Relaxed point defects in GeMnFe2 (Cmcm)

Each is one defect in a periodic cell, named by the atoms that it adds and removes. Nearby atoms may have rearranged, and its site needn't be the most stable one. Unless it was free, the lattice is the bulk crystal's, which may come from another functional.

One interstitial H atom (Fe8Ge4HMn4, net moment 32.1 μB), relaxed in r2SCAN with the lattice free:
17
Lattice="5.1022 0 0 -7.6533 -4.6792 4.285 7.6533 -4.6517 -4.2563" pbc="T T T"
Fe 6.441 -3.997 -3.191
Fe 8.867 -3.997 -3.191
Ge 2.551 -7.785 -1.053
Fe 3.765 -5.352 -1.062
Fe 6.441 -5.352 -1.062
Ge 5.103 -3.124 -1.074
Mn 2.551 -2.986 -1.067
Mn 5.103 -7.663 -1.043
Fe -1.317 -4.003 1.038
Fe 1.317 -4.003 1.038
Mn 2.551 -6.365 1.075
Ge 0 -6.243 1.084
Mn 0 -1.712 1.07
Ge 2.551 -1.574 1.077
H -2.551 -4.688 2.144
Fe -3.785 -5.374 3.25
Fe -1.317 -5.374 3.25
